Relaxed point defects in SrZnO2 (Pnma)

Each is one defect in a periodic cell, named by the atoms that it adds and removes. Nearby atoms may have rearranged, and its site needn't be the most stable one. Unless it was free, the lattice is the bulk crystal's, which may come from another functional.

One interstitial Zn atom (O32Sr16Zn17), relaxed in r2SCAN with the lattice free:
65
Lattice="5.8293 6.7085 -0.0278 -5.9366 6.8011 0.0668 17.556 -0.1035 11.2379" pbc="T T T"
O -0.862 3.586 0.316
Zn -2.563 4.333 0.339
O 4.337 7.449 0.436
O 4.349 4.21 0.479
O -1.395 7.748 0.503
Sr 6.826 7.612 1.418
Zn 4.02 2.539 1.482
Sr 1.105 4.234 1.505
Zn 3.974 5.869 1.502
Sr 0.995 7.647 1.499
Zn -1.985 6.236 1.578
Zn 4.088 9.009 1.558
Sr 0.745 11.069 1.629
O 2.515 9.313 2.711
O 2.552 2.565 2.763
O 2.503 5.946 2.772
O 8.343 6.075 2.807
O 5.473 2.537 2.943
O -0.46 5.963 2.91
O 5.41 5.91 2.972
O 5.432 9.212 3.008
Zn 7.012 2.511 4.134
Sr 9.812 4.2 4.061
Sr 3.927 4.235 4.219
Zn 6.934 5.954 4.207
Sr 3.905 7.591 4.248
Sr 9.794 7.599 4.191
Zn 6.947 9.253 4.201
Zn 6.872 12.647 4.152
O 7.334 0.823 5.127
O 7.319 4.207 5.127
O 7.255 10.973 5.172
O 7.267 7.608 5.263
O 10.089 2.503 6.091
O 10.079 5.869 6.067
O 10.037 9.268 6.163
O 10.04 12.639 6.154
Zn 10.474 0.843 7.109
Zn 10.423 4.194 7.087
Sr 7.574 5.896 7.142
Sr 13.452 5.853 7.068
Zn 10.402 7.524 7.087
Sr 13.444 9.233 7.073
Sr 7.533 9.289 7.183
Zn 10.356 10.962 7.154
O 11.926 4.169 8.328
O 11.955 7.532 8.258
O 17.81 7.539 8.33
O 11.909 10.929 8.346
O 8.958 7.547 8.543
O 14.88 7.49 8.516
O 14.814 10.907 8.5
O 14.892 4.165 8.592
Sr 16.544 2.328 9.548
Sr 16.551 5.873 9.685
Zn 13.28 4.273 9.784
Sr 10.418 5.858 9.824
Zn 13.381 7.487 9.767
Zn 19.277 7.553 9.771
Sr 16.278 9.225 9.787
Zn 13.346 10.9 9.818
O 18.932 5.822 10.733
O 12.714 5.94 10.764
O 13.291 9.18 10.764
O 18.918 9.235 10.791
